Relaxed structures from a DFT study of Cl on S's site in free-standing monolayer 2H-MoS2

They can include metastable forms and reference structures, such as a clean host or a free molecule. Learned potentials proposed many of the starting structures, and made any amorphous part.

A slab (ClMo81S161, charge -1, net moment 2 μB), relaxed in r2SCAN+rVV10:
243
Lattice="28.5506 0 0 -14.2753 24.7256 0 0 0 19" pbc="T T F"
S 9.519 1.829 7.843
S 12.69 1.83 7.84
S 15.861 1.83 7.84
S 19.032 1.829 7.844
S 7.931 4.578 7.845
S 11.103 4.578 7.84
S 14.275 4.578 7.839
S 17.447 4.578 7.841
S 20.62 4.578 7.847
S 6.344 7.326 7.845
S 9.516 7.326 7.841
S 12.689 7.326 7.839
S 15.862 7.326 7.839
S 19.034 7.326 7.841
S 22.207 7.326 7.847
S -4.758 10.076 7.844
S -1.586 10.078 7.846
S 1.585 10.078 7.845
S 4.757 10.076 7.843
S 7.93 10.074 7.84
S 11.103 10.074 7.839
S 14.275 10.073 7.838
S 17.448 10.073 7.839
S 20.621 10.074 7.841
S -6.344 12.822 7.84
S -3.172 12.823 7.841
S 0 12.824 7.842
S 3.171 12.823 7.841
S 6.343 12.822 7.84
S 9.516 12.821 7.839
S 12.689 12.821 7.839
S 15.862 12.821 7.839
S 19.035 12.821 7.839
S -7.929 15.568 7.84
S -4.757 15.569 7.839
S -1.586 15.569 7.839
S 1.585 15.569 7.839
S 4.757 15.569 7.839
S 7.929 15.568 7.84
S 11.102 15.568 7.841
S 14.275 15.569 7.841
S 17.449 15.568 7.841
S -9.514 18.315 7.844
S -6.342 18.315 7.841
S -3.171 18.315 7.839
S 0 18.315 7.839
S 3.171 18.315 7.839
S 6.342 18.315 7.841
S 9.514 18.315 7.844
S 12.689 18.315 7.846
S 15.862 18.315 7.846
S -7.927 21.061 7.846
S -4.756 21.061 7.842
S -1.585 21.061 7.839
S 1.585 21.061 7.839
S 4.756 21.061 7.842
S 7.927 21.061 7.846
S -6.341 23.807 7.846
S -3.17 23.808 7.841
S 0 23.808 7.839
S 3.171 23.808 7.841
S 6.341 23.807 7.847
S 0 1.832 7.934
S 3.184 1.829 7.858
S 6.348 1.829 7.852
S 22.203 1.829 7.853
S 25.368 1.83 7.861
S -1.591 4.588 7.861
S 1.59 4.59 7.857
S 4.759 4.578 7.855
S 23.792 4.578 7.857
S -3.172 7.329 7.852
S 0 7.328 7.856
S 3.172 7.33 7.851
S -11.1 21.061 7.853
S 11.1 21.061 7.853
S 14.275 21.063 7.857
S -12.684 23.802 7.861
S -9.515 23.809 7.857
S 9.515 23.809 7.857
S 12.683 23.801 7.86
Mo 12.691 -0.002 9.395
Mo 15.86 -0.002 9.395
Mo 4.769 2.745 9.413
Mo 7.938 2.747 9.401
Mo 11.106 2.746 9.396
Mo 14.275 2.746 9.394
Mo 17.445 2.746 9.396
Mo 20.613 2.747 9.402
Mo 23.782 2.745 9.415
Mo 1.647 2.783 9.408
Mo 26.906 2.78 9.414
Mo -3.176 5.504 9.414
Mo 0 5.505 9.42
Mo 3.176 5.504 9.412
Mo 6.349 5.497 9.402
Mo 9.52 5.495 9.397
Mo 12.69 5.494 9.394
Mo 15.861 5.494 9.394
Mo 19.031 5.495 9.398
Mo 22.202 5.497 9.404
Mo -4.761 8.248 9.402
Mo 4.762 8.248 9.4
Mo 7.932 8.244 9.397
Mo 11.104 8.242 9.394
Mo 14.275 8.242 9.393
Mo 17.447 8.242 9.395
Mo 20.618 8.244 9.398
Mo -1.585 8.253 9.406
Mo 1.585 8.253 9.405
Mo -6.345 10.992 9.397
Mo -3.173 10.995 9.399
Mo 0 10.996 9.4
Mo 3.173 10.996 9.399
Mo 6.345 10.992 9.396
Mo 9.517 10.99 9.394
Mo 12.689 10.989 9.393
Mo 15.861 10.989 9.394
Mo 19.034 10.99 9.395
Mo -7.93 13.737 9.395
Mo -4.757 13.739 9.396
Mo -1.586 13.74 9.396
Mo 1.586 13.74 9.396
Mo 4.757 13.739 9.395
Mo 7.93 13.737 9.394
Mo 11.102 13.736 9.394
Mo 14.275 13.735 9.395
Mo 17.448 13.736 9.395
Mo -9.515 16.482 9.397
Mo -6.342 16.483 9.396
Mo -3.171 16.484 9.395
Mo 0 16.485 9.395
Mo 3.171 16.484 9.395
Mo 6.342 16.483 9.395
Mo 9.515 16.482 9.396
Mo 12.688 16.481 9.397
Mo 15.862 16.481 9.397
Mo -11.099 19.225 9.402
Mo -7.925 19.228 9.399
Mo -4.755 19.229 9.396
Mo -1.585 19.23 9.395
Mo 1.585 19.23 9.395
Mo 4.755 19.229 9.396
Mo 7.925 19.227 9.399
Mo 11.099 19.225 9.402
Mo 14.275 19.226 9.404
Mo -12.683 21.971 9.415
Mo -9.507 21.974 9.406
Mo -6.338 21.975 9.4
Mo -3.169 21.976 9.396
Mo 0 21.977 9.395
Mo 3.169 21.976 9.396
Mo 6.338 21.975 9.4
Mo 9.507 21.974 9.406
Mo 12.683 21.971 9.415
Mo -11.094 24.721 9.421
Mo -7.922 24.719 9.406
Mo -4.753 24.723 9.399
Mo 4.753 24.723 9.399
Mo 7.922 24.719 9.406
Mo 11.094 24.72 9.421
Mo 14.273 24.658 9.414
S 14.275 4.578 10.949
S 12.69 7.326 10.949
S 15.86 7.326 10.949
S 11.103 10.074 10.949
S 14.275 10.073 10.948
S 17.447 10.074 10.949
S 9.516 12.821 10.949
S 12.689 12.82 10.949
S 15.862 12.82 10.949
S 19.034 12.821 10.95
S 3.197 1.833 10.973
S 6.359 1.828 10.961
S 9.524 1.83 10.953
S 12.691 1.83 10.95
S 15.859 1.83 10.951
S 19.027 1.829 10.954
S 22.191 1.827 10.962
S 25.352 1.831 10.976
S -1.598 4.601 10.975
S 1.599 4.6 10.973
S 4.768 4.584 10.961
S 7.936 4.58 10.955
S 11.106 4.579 10.95
S 17.444 4.579 10.951
S 20.614 4.58 10.956
S 23.783 4.584 10.963
S -3.176 7.341 10.961
S 0 7.341 10.964
S 3.176 7.34 10.96
S 6.348 7.331 10.954
S 9.519 7.327 10.951
S 19.031 7.327 10.952
S 22.202 7.331 10.956
S -4.76 10.08 10.955
S -1.587 10.085 10.957
S 1.587 10.085 10.957
S 4.76 10.08 10.953
S 7.932 10.076 10.95
S 20.619 10.076 10.951
S -6.344 12.823 10.951
S -3.172 12.827 10.952
S 0 12.828 10.953
S 3.172 12.826 10.952
S 6.344 12.823 10.95
S -7.928 15.567 10.951
S -4.757 15.569 10.951
S -1.585 15.571 10.951
S 1.585 15.571 10.951
S 4.757 15.569 10.951
S 7.928 15.567 10.951
S 11.101 15.565 10.951
S 14.275 15.565 10.951
S 17.449 15.566 10.951
S -9.511 18.31 10.954
S -6.34 18.312 10.952
S -3.17 18.314 10.951
S 0 18.315 10.95
S 3.169 18.314 10.951
S 6.339 18.312 10.952
S 9.511 18.31 10.954
S 12.687 18.309 10.956
S 15.864 18.309 10.956
S -11.093 21.052 10.962
S -7.921 21.056 10.958
S -4.752 21.059 10.953
S -1.584 21.061 10.951
S 1.584 21.06 10.951
S 4.752 21.059 10.953
S 7.921 21.056 10.957
S 11.092 21.051 10.961
S 14.275 21.051 10.963
S -12.677 23.788 10.974
S -9.504 23.803 10.964
S -6.334 23.805 10.957
S -3.167 23.807 10.952
S 0 23.808 10.951
S 3.167 23.807 10.952
S 6.334 23.805 10.958
S 9.504 23.802 10.965
S 12.676 23.787 10.975
Cl -0.004 1.828 11.162
